Relaxed structures from a DFT study of an adatom of Os on free-standing monolayer 2H-MoTe2

They can include metastable forms and reference structures, such as a clean host or a free molecule. Learned potentials proposed many of the starting structures, and made any amorphous part.

A slab (Mo36OsTe72, charge -2, net moment 4 μB), relaxed in HSE06:
109
Lattice="21.0747 0 0 -10.5374 18.2512 0 0 0 20" pbc="T T F"
Te 3.498 2.019 7.618
Te 7.01 2.026 7.595
Te 10.539 2.025 7.579
Te 14.068 2.038 7.596
Te 17.558 2.094 7.551
Te 1.75 5.047 7.613
Te -1.75 5.069 7.612
Te 5.259 5.058 7.596
Te 8.777 5.068 7.574
Te 12.294 5.073 7.567
Te 15.809 5.089 7.58
Te -3.502 8.124 7.565
Te 0.002 8.102 7.586
Te 3.507 8.108 7.577
Te 7.023 8.115 7.58
Te 10.54 8.111 7.568
Te 14.06 8.118 7.568
Te 1.753 11.148 7.58
Te 12.312 11.146 7.581
Te -5.254 11.157 7.565
Te -1.753 11.155 7.574
Te 5.263 11.157 7.578
Te 8.799 11.165 7.598
Te -7.023 14.202 7.613
Te -3.52 14.202 7.586
Te -0.006 14.194 7.58
Te 3.491 14.182 7.562
Te 7.032 14.208 7.637
Te 10.593 14.159 7.552
Te -5.292 17.243 7.613
Te -1.762 17.234 7.576
Te 1.757 17.23 7.577
Te 5.283 17.237 7.636
Te -0.018 1.974 7.716
Te -8.837 17.249 7.716
Te 8.763 17.227 7.773
Mo 3.539 0.04 9.425
Mo 14.016 0.004 9.371
Mo 17.474 0.212 9.419
Mo 1.804 3.045 9.424
Mo 5.26 3.036 9.395
Mo 8.782 3.043 9.362
Mo 12.292 3.057 9.358
Mo 15.826 3.083 9.384
Mo 19.238 3.066 9.417
Mo -3.52 6.124 9.366
Mo 0.005 6.095 9.393
Mo 3.513 6.098 9.374
Mo 7.026 6.083 9.363
Mo 10.539 6.085 9.354
Mo 14.044 6.098 9.355
Mo -5.254 9.134 9.354
Mo -1.755 9.132 9.363
Mo 1.754 9.124 9.366
Mo 5.258 9.127 9.362
Mo 8.793 9.117 9.36
Mo 12.303 9.113 9.356
Mo -6.994 12.14 9.367
Mo 7.011 12.137 9.372
Mo -3.506 12.165 9.363
Mo -0.005 12.164 9.363
Mo 3.497 12.168 9.368
Mo 10.584 12.165 9.386
Mo 8.921 15.026 9.42
Mo 12.272 15.129 9.417
Mo -5.256 15.208 9.393
Mo -1.759 15.208 9.366
Mo 1.749 15.195 9.367
Mo 5.183 15.16 9.395
Mo -3.5 18.245 9.374
Mo -0.005 18.241 9.36
Mo -0.001 -0.001 9.537
Te 10.543 2.026 11.14
Te 14.046 2.042 11.143
Te 8.785 5.072 11.143
Te 12.292 5.078 11.143
Te 7.026 8.116 11.141
Te 10.544 8.106 11.144
Te 14.06 8.117 11.14
Te 8.792 11.144 11.145
Te -0.008 14.191 11.15
Te 3.527 2.036 11.228
Te 7.037 2.027 11.157
Te -1.782 5.12 11.169
Te 1.775 5.101 11.179
Te 5.274 5.08 11.157
Te 15.795 5.111 11.154
Te -3.511 8.135 11.155
Te -0.001 8.128 11.161
Te 3.513 8.122 11.157
Te -5.248 11.143 11.155
Te 1.748 11.149 11.15
Te 5.257 11.146 11.155
Te 12.324 11.123 11.155
Te -1.754 11.155 11.151
Te -6.994 14.149 11.169
Te -3.498 14.186 11.162
Te 3.467 14.169 11.191
Te 7 14.158 11.157
Te 8.59 17.128 11.241
Te -5.233 17.238 11.179
Te -1.747 17.233 11.156
Te 1.744 17.231 11.154
Te 5.223 17.235 11.156
Te 17.524 2.116 11.275
Te 10.595 14.119 11.277
Te -0.024 2.218 11.353
Te -8.629 17.124 11.354
Os 10.497 18.23 12.449

A slab (Mo36OsTe72, charge -2, net moment 2 μB), relaxed in HSE06:
109
Lattice="21.0747 0 0 -10.5374 18.2512 0 0 0 20" pbc="T T F"
Te 10.535 2.026 7.641
Te 17.557 2.092 7.627
Te 8.771 5.064 7.641
Te 12.291 5.072 7.632
Te 15.806 5.09 7.644
Te -3.503 8.125 7.624
Te 0.002 8.109 7.643
Te 3.508 8.11 7.638
Te 7.021 8.111 7.642
Te 10.538 8.109 7.632
Te 14.058 8.117 7.632
Te 12.311 11.144 7.644
Te -5.252 11.155 7.624
Te -1.75 11.157 7.633
Te 1.757 11.153 7.638
Te 5.268 11.159 7.639
Te -3.513 14.198 7.643
Te 0 14.196 7.638
Te 3.5 14.188 7.628
Te 10.59 14.159 7.626
Te -1.76 17.234 7.638
Te 1.76 17.234 7.639
Te 3.473 2.005 7.71
Te 7 2.022 7.656
Te 14.068 2.041 7.666
Te -1.753 5.076 7.676
Te 1.744 5.059 7.667
Te 5.251 5.051 7.657
Te 8.801 11.163 7.666
Te -7.017 14.195 7.676
Te 7.038 14.212 7.701
Te -5.284 17.232 7.666
Te 5.289 17.241 7.7
Te -0.03 1.981 7.785
Te -8.836 17.235 7.784
Te 8.794 17.245 7.897
Mo 14.018 0.003 9.437
Mo 8.774 3.036 9.426
Mo 12.286 3.057 9.424
Mo -3.526 6.131 9.429
Mo 3.508 6.099 9.435
Mo 7.016 6.08 9.426
Mo 10.536 6.083 9.419
Mo 14.042 6.097 9.42
Mo -5.252 9.136 9.415
Mo -1.755 9.135 9.422
Mo 1.754 9.13 9.425
Mo 5.259 9.128 9.422
Mo 8.79 9.112 9.424
Mo 12.301 9.113 9.42
Mo -6.991 12.133 9.429
Mo 7.012 12.139 9.437
Mo -3.504 12.164 9.422
Mo 0 12.168 9.421
Mo 3.501 12.169 9.428
Mo -1.753 15.205 9.425
Mo 1.751 15.199 9.428
Mo -3.502 18.24 9.435
Mo -0.003 18.242 9.422
Mo 17.463 0.212 9.498
Mo 5.256 3.034 9.459
Mo 1.756 3.082 9.495
Mo 15.824 3.091 9.454
Mo 19.242 3.08 9.488
Mo 0.008 6.108 9.452
Mo 10.589 12.159 9.454
Mo 8.915 15.018 9.498
Mo 12.288 15.124 9.487
Mo -5.244 15.205 9.452
Mo 5.193 15.166 9.461
Mo -6.99 18.231 9.494
Mo 0.065 0.037 9.63
Te 7.027 2.021 11.222
Te 10.536 2.025 11.204
Te 14.043 2.044 11.208
Te -1.783 5.139 11.233
Te 5.264 5.075 11.222
Te 8.778 5.068 11.204
Te 12.289 5.078 11.208
Te 15.794 5.117 11.222
Te -3.511 8.141 11.217
Te -0.001 8.138 11.222
Te 3.512 8.127 11.215
Te 7.022 8.113 11.204
Te 10.542 8.104 11.208
Te 14.06 8.118 11.202
Te -5.243 11.141 11.217
Te 5.257 11.145 11.217
Te 8.792 11.14 11.208
Te 12.328 11.119 11.221
Te -1.75 11.157 11.209
Te 1.751 11.153 11.211
Te -6.978 14.138 11.233
Te -3.49 14.182 11.222
Te -0.003 14.191 11.211
Te 3.471 14.172 11.25
Te 6.998 14.151 11.231
Te -1.743 17.23 11.214
Te 1.743 17.232 11.217
Te 5.216 17.237 11.231
Te 3.5 2.021 11.264
Te 17.526 2.124 11.342
Te 1.77 5.123 11.251
Te 10.603 14.117 11.343
Te 8.565 17.113 11.314
Te -5.216 17.223 11.251
Te -0.038 2.26 11.41
Te -8.599 17.089 11.409
Os 10.528 18.246 12.376

A slab (Mo36OsTe72), relaxed in r2SCAN+rVV10:
109
Lattice="21.2375 0 0 -10.6187 18.3922 0 0 0 20" pbc="T T F"
Te 1.759 5.28 8.107
Te 6.968 14.239 8.118
Te -8.609 17.192 8.105
Te -5.159 17.289 8.129
Te 7.051 2.034 8.202
Te 14.142 2.047 8.212
Te 10.607 2.051 8.206
Te 17.672 2.066 8.178
Te -0.046 2.176 8.167
Te 5.281 5.101 8.208
Te 8.827 5.104 8.215
Te 12.371 5.11 8.198
Te 15.915 5.117 8.214
Te -1.77 5.168 8.23
Te -3.546 8.182 8.188
Te -0.018 8.242 8.193
Te 3.535 8.206 8.215
Te 7.071 8.169 8.194
Te 10.606 8.174 8.215
Te 14.145 8.166 8.205
Te -5.29 11.197 8.207
Te -1.761 11.244 8.198
Te 5.293 11.234 8.215
Te 8.842 11.242 8.206
Te 12.384 11.235 8.193
Te 1.762 11.255 8.189
Te -6.961 14.197 8.153
Te -3.486 14.267 8.2
Te 0.008 14.302 8.198
Te 3.499 14.299 8.198
Te 8.78 17.348 8.202
Te -1.729 17.368 8.21
Te 1.767 17.373 8.189
Te 5.286 17.352 8.231
Te 3.417 2.016 8.318
Te 10.582 14.361 8.314
Mo 10.643 0.005 10
Mo 17.659 0.064 10
Mo 1.32 0.753 10
Mo 8.82 3.049 10
Mo 5.295 3.063 10
Mo 12.37 3.079 10
Mo 15.922 3.063 10
Mo 19.375 3.101 10
Mo 1.626 3.424 10
Mo 7.05 6.137 10
Mo 10.608 6.124 10
Mo 14.131 6.128 10
Mo -3.556 6.175 10
Mo 0.041 6.229 10
Mo 3.511 6.151 10
Mo -1.791 9.217 10
Mo 1.75 9.239 10
Mo 5.319 9.194 10
Mo 8.823 9.195 10
Mo 12.387 9.205 10
Mo 15.931 9.168 10
Mo -3.521 12.24 10
Mo 10.622 12.228 10
Mo 14.175 12.216 10
Mo 0.006 12.264 10
Mo 3.509 12.265 10
Mo 7.064 12.278 10
Mo -8.605 15.211 10
Mo -5.243 15.279 10
Mo -1.745 15.314 10
Mo 1.754 15.339 10
Mo 5.283 15.256 10
Mo 8.543 15.266 10
Os 10.664 17.086 10
Mo -6.827 18.19 10
Mo -3.513 18.376 10
Mo 3.506 18.384 10
Te 3.417 2.016 11.682
Te 10.582 14.361 11.685
Te 7.051 2.034 11.798
Te 14.142 2.047 11.788
Te 10.607 2.051 11.794
Te 17.672 2.066 11.822
Te -0.046 2.176 11.833
Te 5.28 5.101 11.792
Te 8.827 5.104 11.786
Te 12.372 5.11 11.803
Te 15.915 5.116 11.786
Te -1.77 5.168 11.77
Te -3.546 8.182 11.812
Te -0.018 8.241 11.807
Te 3.535 8.206 11.785
Te 7.071 8.169 11.806
Te 10.606 8.174 11.786
Te 14.145 8.166 11.795
Te -5.29 11.197 11.793
Te -1.761 11.244 11.803
Te 5.293 11.234 11.785
Te 8.842 11.243 11.794
Te 12.384 11.235 11.807
Te 1.762 11.255 11.811
Te -6.961 14.197 11.847
Te -3.486 14.267 11.801
Te 0.008 14.302 11.802
Te 3.5 14.299 11.802
Te 8.779 17.348 11.797
Te -1.729 17.368 11.79
Te 1.768 17.373 11.811
Te 5.286 17.352 11.769
Te 1.759 5.28 11.893
Te 6.968 14.24 11.882
Te -8.609 17.192 11.895
Te -5.159 17.289 11.871

A slab (Mo36OsTe72), relaxed in HSE06:
109
Lattice="21.0747 0 0 -10.5374 18.2512 0 0 0 20" pbc="T T F"
Te 1.742 5.218 8.118
Te -6.86 14.071 8.142
Te 6.914 14.139 8.118
Te -8.506 17.048 8.116
Te -5.087 17.142 8.135
Te 7.004 2.015 8.211
Te 10.528 2.037 8.214
Te 14.025 2.032 8.225
Te -0.066 2.116 8.201
Te 17.509 2.065 8.176
Te -1.757 5.117 8.239
Te 5.246 5.058 8.215
Te 8.763 5.068 8.223
Te 12.274 5.078 8.203
Te 15.788 5.09 8.222
Te -3.51 8.115 8.193
Te 3.514 8.131 8.226
Te 7.024 8.11 8.202
Te 10.529 8.121 8.223
Te 14.039 8.11 8.213
Te -0.01 8.166 8.202
Te -5.233 11.102 8.217
Te -1.733 11.147 8.206
Te 5.262 11.149 8.225
Te 1.759 11.16 8.195
Te 8.783 11.173 8.212
Te 12.295 11.164 8.204
Te -3.432 14.146 8.204
Te 0.021 14.185 8.206
Te 3.476 14.187 8.206
Te -1.697 17.231 8.216
Te 1.757 17.237 8.192
Te 5.241 17.221 8.231
Te 3.398 1.984 8.326
Te 10.523 14.298 8.335
Te 8.72 17.25 8.251
Mo 10.572 0.004 10.001
Mo 17.485 0.099 10
Mo 1.355 0.722 10
Mo 5.263 3.037 10.001
Mo 8.756 3.026 10.001
Mo 12.268 3.064 10.001
Mo 15.789 3.054 10
Mo 19.196 3.066 10
Mo 1.609 3.372 10.001
Mo -3.526 6.131 10.001
Mo 3.488 6.086 10.001
Mo 7 6.092 10.001
Mo 10.528 6.084 10.001
Mo 14.016 6.09 10.001
Mo 0.044 6.17 10.001
Mo -1.77 9.138 10.001
Mo 5.285 9.121 10
Mo 8.76 9.138 10
Mo 12.296 9.147 10.001
Mo 15.819 9.092 10.001
Mo 1.743 9.161 10.001
Mo -6.99 12.124 10.001
Mo -3.476 12.14 10.001
Mo 0.019 12.161 10.001
Mo 3.486 12.168 10
Mo 7.022 12.194 10
Mo 10.545 12.155 10
Mo -8.46 15.057 10
Mo -5.173 15.144 10.001
Mo 5.243 15.14 10
Mo 8.464 15.145 9.999
Mo -1.716 15.191 10.001
Mo 1.746 15.222 10
Os 10.627 16.838 9.999
Mo -6.736 18.031 10
Mo -3.464 18.231 10.001
Mo 3.474 18.235 10
Te 3.398 1.984 11.675
Te 10.523 14.298 11.665
Te 8.72 17.25 11.747
Te 7.004 2.015 11.791
Te 10.528 2.037 11.788
Te 14.025 2.032 11.776
Te -0.066 2.115 11.799
Te 17.509 2.064 11.824
Te -1.757 5.116 11.763
Te 5.246 5.058 11.786
Te 8.763 5.068 11.779
Te 12.274 5.078 11.798
Te 15.788 5.089 11.779
Te -3.511 8.115 11.809
Te 3.514 8.131 11.775
Te 7.024 8.111 11.799
Te 10.529 8.121 11.778
Te 14.038 8.11 11.789
Te -0.01 8.166 11.8
Te -5.234 11.102 11.785
Te -1.733 11.147 11.796
Te 5.262 11.149 11.775
Te 1.759 11.16 11.806
Te 8.783 11.173 11.788
Te 12.294 11.164 11.796
Te -3.432 14.147 11.798
Te 0.022 14.185 11.795
Te 3.477 14.187 11.794
Te -1.697 17.231 11.785
Te 1.758 17.237 11.808
Te 5.242 17.221 11.768
Te 1.743 5.217 11.884
Te -6.861 14.071 11.859
Te 6.914 14.139 11.881
Te -8.507 17.048 11.884
Te -5.088 17.142 11.867

A slab (Mo36OsTe72, charge +1, net moment 3 μB), relaxed in HSE06:
109
Lattice="21.0747 0 0 -10.5374 18.2512 0 0 0 20" pbc="T T F"
Te 3.519 2.031 7.529
Te 7.024 2.031 7.523
Te 10.538 2.03 7.511
Te 14.052 2.031 7.523
Te 17.557 2.031 7.529
Te -1.762 5.064 7.534
Te 1.763 5.064 7.534
Te 5.272 5.066 7.523
Te 8.783 5.07 7.508
Te 12.293 5.07 7.508
Te 15.804 5.066 7.523
Te -3.514 8.112 7.51
Te 0.001 8.1 7.524
Te 3.515 8.112 7.51
Te 7.028 8.11 7.511
Te 10.538 8.109 7.508
Te 14.048 8.11 7.512
Te -5.268 11.151 7.511
Te -1.757 11.152 7.513
Te 1.758 11.152 7.513
Te 5.27 11.151 7.51
Te 8.786 11.152 7.523
Te 12.29 11.152 7.523
Te -7.032 14.192 7.534
Te -3.522 14.201 7.524
Te 0.001 14.196 7.513
Te 3.523 14.201 7.524
Te 7.033 14.192 7.534
Te 10.538 14.188 7.529
Te -5.27 17.245 7.534
Te -1.754 17.238 7.51
Te 1.755 17.238 7.51
Te 5.271 17.245 7.534
Te 0.001 2.022 7.589
Te -8.785 17.239 7.589
Te 8.786 17.239 7.589
Mo 3.538 0.033 9.343
Mo 7.039 0.001 9.309
Mo 10.538 0 9.3
Mo 14.037 0.001 9.309
Mo 17.537 0.034 9.342
Mo 1.799 3.047 9.342
Mo 5.268 3.041 9.321
Mo 8.785 3.047 9.301
Mo 12.291 3.047 9.301
Mo 15.808 3.041 9.322
Mo 19.277 3.046 9.342
Mo -3.52 6.095 9.309
Mo 0.001 6.072 9.32
Mo 3.521 6.094 9.309
Mo 7.032 6.083 9.301
Mo 10.538 6.083 9.298
Mo 14.044 6.083 9.302
Mo -5.268 9.125 9.3
Mo -1.76 9.124 9.303
Mo 1.761 9.124 9.302
Mo 5.27 9.125 9.3
Mo 8.785 9.119 9.301
Mo 12.291 9.119 9.302
Mo -7.019 12.154 9.309
Mo -3.515 12.164 9.303
Mo 0.001 12.167 9.3
Mo 3.516 12.164 9.302
Mo 7.02 12.154 9.309
Mo 10.538 12.168 9.322
Mo -5.277 15.214 9.32
Mo -1.755 15.213 9.302
Mo 1.756 15.213 9.302
Mo 5.279 15.214 9.32
Mo 8.798 15.17 9.343
Mo 12.277 15.17 9.343
Mo 0.001 0 9.369
Te 3.541 2.044 11.139
Te 7.043 2.032 11.096
Te 10.538 2.029 11.088
Te 14.033 2.032 11.096
Te 17.535 2.044 11.139
Te 0 2.136 11.127
Te -1.778 5.104 11.111
Te 1.78 5.104 11.111
Te 5.282 5.082 11.096
Te 8.787 5.072 11.091
Te 12.289 5.072 11.091
Te 15.794 5.082 11.097
Te -3.517 8.122 11.095
Te 0.001 8.118 11.092
Te 3.518 8.122 11.095
Te 7.027 8.11 11.088
Te 10.538 8.105 11.091
Te 14.049 8.11 11.088
Te -5.261 11.143 11.095
Te 5.262 11.143 11.095
Te 8.777 11.136 11.096
Te 12.299 11.136 11.097
Te -1.754 11.154 11.089
Te 1.756 11.154 11.089
Te -7.006 14.158 11.111
Te -3.506 14.192 11.093
Te 0.001 14.194 11.089
Te 3.507 14.192 11.092
Te 7.007 14.158 11.111
Te 10.538 14.163 11.139
Te -8.687 17.183 11.127
Te -5.227 17.239 11.111
Te -1.743 17.236 11.095
Te 1.744 17.236 11.095
Te 5.228 17.239 11.111
Te 8.688 17.183 11.127
Os 0.001 0 12.492

A slab (Mo36OsTe72, net moment 2 μB), relaxed in HSE06:
109
Lattice="21.0747 0 0 -10.5374 18.2512 0 0 0 20" pbc="T T F"
Te 7.015 2.03 7.638
Te 10.538 2.028 7.62
Te 14.06 2.03 7.64
Te 5.266 5.059 7.639
Te 8.781 5.069 7.615
Te 12.294 5.069 7.615
Te 15.809 5.059 7.64
Te -3.511 8.11 7.617
Te 0 8.094 7.638
Te 3.511 8.11 7.618
Te 7.026 8.111 7.619
Te 10.538 8.111 7.615
Te 14.049 8.111 7.62
Te -5.268 11.155 7.617
Te -1.757 11.152 7.621
Te 1.758 11.152 7.62
Te 5.269 11.155 7.618
Te 8.789 11.161 7.639
Te 12.286 11.161 7.639
Te -3.527 14.204 7.637
Te 0 14.196 7.62
Te 3.528 14.204 7.638
Te -1.757 17.236 7.617
Te 1.758 17.236 7.617
Te 3.505 2.023 7.674
Te 17.57 2.023 7.675
Te -1.755 5.049 7.664
Te 1.755 5.049 7.664
Te -7.042 14.206 7.664
Te 7.042 14.206 7.664
Te 10.538 14.204 7.674
Te -5.287 17.246 7.664
Te 5.287 17.246 7.664
Te 0 1.973 7.798
Te -8.829 17.264 7.796
Te 8.828 17.264 7.798
Mo 5.267 3.04 9.445
Mo 8.784 3.047 9.408
Mo 12.29 3.047 9.409
Mo 15.809 3.04 9.446
Mo -3.521 6.103 9.421
Mo 0 6.079 9.445
Mo 3.521 6.102 9.421
Mo 7.032 6.084 9.409
Mo 10.538 6.083 9.403
Mo 14.043 6.083 9.409
Mo -5.265 9.127 9.404
Mo -1.76 9.126 9.41
Mo 1.76 9.127 9.41
Mo 5.266 9.127 9.405
Mo 8.784 9.119 9.409
Mo 12.29 9.12 9.409
Mo -7.013 12.149 9.42
Mo 7.013 12.15 9.421
Mo -3.513 12.164 9.41
Mo 0.001 12.167 9.406
Mo 3.513 12.163 9.41
Mo 10.538 12.169 9.446
Mo -5.272 15.211 9.444
Mo -1.753 15.211 9.41
Mo 1.753 15.212 9.41
Mo 5.273 15.211 9.445
Mo -3.491 18.249 9.42
Mo 0.001 18.247 9.404
Mo 3.491 18.249 9.421
Mo 3.551 0.04 9.491
Mo 17.522 0.041 9.492
Mo 1.812 3.056 9.491
Mo 19.263 3.055 9.492
Mo 8.797 15.154 9.492
Mo 12.278 15.155 9.491
Mo 0.001 -0.001 9.639
Te 7.048 2.03 11.208
Te 10.537 2.027 11.191
Te 14.027 2.031 11.208
Te -1.789 5.126 11.237
Te 1.79 5.125 11.237
Te 5.283 5.087 11.208
Te 8.787 5.073 11.195
Te 12.288 5.073 11.196
Te 15.792 5.087 11.208
Te -3.518 8.129 11.204
Te 0 8.128 11.205
Te 3.518 8.129 11.203
Te 7.025 8.111 11.192
Te 10.538 8.104 11.195
Te 14.05 8.112 11.191
Te -5.256 11.139 11.203
Te 5.256 11.139 11.203
Te 8.773 11.132 11.208
Te 12.303 11.132 11.208
Te -1.753 11.155 11.195
Te 1.754 11.155 11.196
Te -6.993 14.138 11.236
Te 6.993 14.138 11.238
Te -3.498 14.187 11.205
Te 0 14.192 11.195
Te 3.498 14.186 11.205
Te -5.203 17.238 11.236
Te -1.738 17.233 11.203
Te 1.738 17.233 11.204
Te 5.203 17.238 11.237
Te 3.546 2.046 11.284
Te 17.53 2.047 11.286
Te 10.538 14.157 11.284
Te 0 2.292 11.406
Te -8.552 17.105 11.405
Te 8.552 17.105 11.406
Os 0 0 12.385

A slab (Mo36OsTe72, charge -1, net moment 1 μB), relaxed in HSE06:
109
Lattice="21.0747 0 0 -10.5374 18.2512 0 0 0 20" pbc="T T F"
Te 7.005 2.024 7.646
Te 10.533 2.026 7.628
Te 5.255 5.055 7.646
Te 8.773 5.065 7.631
Te 12.29 5.067 7.625
Te 15.808 5.063 7.641
Te -3.51 8.115 7.62
Te 0 8.105 7.638
Te 3.509 8.115 7.629
Te 7.021 8.109 7.628
Te 10.533 8.111 7.625
Te 14.048 8.111 7.63
Te -5.264 11.154 7.62
Te -1.752 11.156 7.628
Te 1.76 11.157 7.626
Te 5.269 11.158 7.626
Te 12.289 11.159 7.641
Te -3.518 14.199 7.638
Te 0.005 14.197 7.626
Te -1.755 17.233 7.629
Te 1.76 17.235 7.626
Te 3.486 2.013 7.694
Te 14.06 2.027 7.654
Te 17.565 2.024 7.673
Te -1.756 5.06 7.667
Te 1.749 5.063 7.658
Te 8.785 11.163 7.654
Te -7.033 14.2 7.667
Te 3.532 14.207 7.653
Te 7.042 14.21 7.664
Te 10.535 14.2 7.673
Te -5.278 17.234 7.658
Te 5.29 17.245 7.664
Te -0.011 1.991 7.772
Te -8.818 17.246 7.772
Te 8.852 17.279 7.844
Mo 5.261 3.038 9.449
Mo 8.777 3.037 9.417
Mo 12.283 3.046 9.417
Mo 15.812 3.051 9.449
Mo -3.526 6.112 9.423
Mo 0.003 6.096 9.444
Mo 3.512 6.103 9.426
Mo 7.019 6.083 9.417
Mo 10.535 6.083 9.412
Mo 14.043 6.081 9.414
Mo -5.261 9.13 9.409
Mo -1.758 9.13 9.414
Mo 1.755 9.135 9.416
Mo 5.266 9.131 9.413
Mo 8.779 9.114 9.417
Mo 12.288 9.121 9.414
Mo -7.008 12.142 9.423
Mo -3.51 12.164 9.414
Mo 0.006 12.171 9.413
Mo 3.513 12.161 9.419
Mo 7.003 12.161 9.429
Mo 10.549 12.169 9.449
Mo -5.256 15.206 9.444
Mo -1.748 15.204 9.416
Mo 1.751 15.214 9.419
Mo -3.496 18.241 9.426
Mo 0.004 18.246 9.413
Mo 3.495 18.236 9.429
Mo 17.501 0.052 9.493
Mo 1.771 3.082 9.485
Mo 19.259 3.062 9.484
Mo 8.795 15.131 9.493
Mo 12.282 15.148 9.483
Mo 5.282 15.217 9.453
Mo -6.983 18.244 9.485
Mo 0.079 0.045 9.624
Te 7.032 2.022 11.214
Te 10.533 2.025 11.201
Te 14.033 2.029 11.206
Te -1.786 5.126 11.23
Te 1.776 5.126 11.242
Te 5.267 5.078 11.214
Te 8.778 5.068 11.198
Te 12.287 5.071 11.202
Te 15.795 5.09 11.213
Te -3.516 8.131 11.208
Te -0.001 8.133 11.211
Te 3.514 8.13 11.206
Te 7.02 8.109 11.201
Te 10.535 8.105 11.202
Te 14.051 8.113 11.192
Te -5.253 11.141 11.208
Te 5.257 11.143 11.213
Te 8.774 11.139 11.206
Te 12.306 11.134 11.213
Te -1.751 11.156 11.199
Te 1.754 11.158 11.205
Te -6.991 14.141 11.23
Te -3.494 14.184 11.211
Te 0.003 14.192 11.205
Te 3.504 14.19 11.207
Te -5.21 17.226 11.242
Te -1.74 17.229 11.206
Te 1.741 17.233 11.213
Te 3.513 2.028 11.261
Te 17.535 2.051 11.287
Te 6.999 14.147 11.251
Te 10.544 14.161 11.286
Te 5.214 17.239 11.251
Te -0.02 2.271 11.399
Te -8.58 17.099 11.399
Te 8.584 17.124 11.402
Os 0.022 0.012 12.38

A slab (Mo36OsTe72, charge +1, net moment 3 μB), relaxed in rev-vdW-DF2:
109
Lattice="21.2289 0 0 -10.6145 18.3848 0 0 0 20" pbc="T T F"
Te 10.614 2.046 7.541
Te 8.847 5.108 7.537
Te 12.383 5.108 7.536
Te -3.539 8.17 7.542
Te 3.54 8.17 7.542
Te 7.079 8.17 7.542
Te 10.615 8.169 7.537
Te 14.151 8.17 7.542
Te -5.309 11.235 7.541
Te -1.77 11.235 7.546
Te 1.771 11.235 7.546
Te 5.31 11.235 7.542
Te 0 14.302 7.546
Te -1.77 17.366 7.542
Te 1.77 17.365 7.541
Te 3.54 2.044 7.564
Te 7.071 2.048 7.557
Te 14.158 2.048 7.557
Te 17.689 2.044 7.564
Te -1.773 5.093 7.575
Te 1.774 5.093 7.575
Te 5.31 5.1 7.557
Te 15.92 5.1 7.557
Te 0.001 8.155 7.56
Te 8.853 11.236 7.557
Te 12.377 11.237 7.557
Te -7.091 14.303 7.574
Te -3.552 14.308 7.56
Te 3.553 14.308 7.56
Te 7.091 14.303 7.575
Te 10.614 14.297 7.564
Te -5.317 17.374 7.574
Te 5.318 17.374 7.574
Te 0 2.015 7.663
Te -8.87 17.377 7.662
Te 8.87 17.378 7.663
Mo 10.615 6.128 9.35
Mo 3.563 0.048 9.411
Mo 7.092 0.005 9.365
Mo 10.615 0.001 9.353
Mo 14.137 0.004 9.365
Mo 17.666 0.048 9.412
Mo 1.823 3.062 9.412
Mo 5.302 3.061 9.382
Mo 8.85 3.072 9.354
Mo 12.38 3.072 9.354
Mo 15.928 3.061 9.382
Mo 19.407 3.062 9.412
Mo 0.001 6.115 9.383
Mo 3.55 6.14 9.365
Mo 7.085 6.128 9.355
Mo 14.145 6.128 9.354
Mo 17.68 6.14 9.365
Mo -5.307 9.192 9.353
Mo -1.774 9.19 9.358
Mo 1.775 9.191 9.358
Mo 5.309 9.192 9.353
Mo 8.851 9.185 9.355
Mo 12.379 9.185 9.354
Mo 7.072 12.241 9.365
Mo 14.157 12.241 9.364
Mo -3.543 12.254 9.358
Mo 0 12.257 9.355
Mo 3.543 12.253 9.358
Mo 10.615 12.264 9.382
Mo -5.32 15.328 9.382
Mo -1.769 15.327 9.358
Mo 1.769 15.327 9.358
Mo 5.32 15.328 9.382
Mo 8.874 15.276 9.412
Mo 12.355 15.275 9.411
Mo 0 0 9.489
Te 7.096 2.049 11.175
Te 10.615 2.045 11.163
Te 14.133 2.049 11.174
Te 3.569 2.06 11.238
Te 17.66 2.061 11.239
Te -1.798 5.148 11.195
Te 1.799 5.148 11.195
Te 5.323 5.121 11.175
Te 8.853 5.111 11.167
Te 12.378 5.111 11.167
Te 15.907 5.121 11.175
Te -3.545 8.184 11.173
Te 0 8.18 11.172
Te 3.546 8.184 11.174
Te 7.079 8.17 11.164
Te 10.615 8.163 11.167
Te 14.151 8.17 11.163
Te -5.3 11.223 11.173
Te -1.768 11.236 11.167
Te 1.769 11.236 11.167
Te 5.301 11.223 11.174
Te 8.842 11.215 11.175
Te 12.388 11.215 11.174
Te -7.056 14.254 11.194
Te -3.531 14.295 11.172
Te 0 14.299 11.167
Te 3.531 14.295 11.172
Te 7.056 14.254 11.195
Te 10.615 14.264 11.239
Te -5.257 17.369 11.195
Te -1.755 17.364 11.173
Te 1.755 17.364 11.173
Te 5.258 17.369 11.195
Te 0.001 2.211 11.268
Te -8.699 17.279 11.268
Te 8.701 17.28 11.269
Os 0.002 0.001 12.464
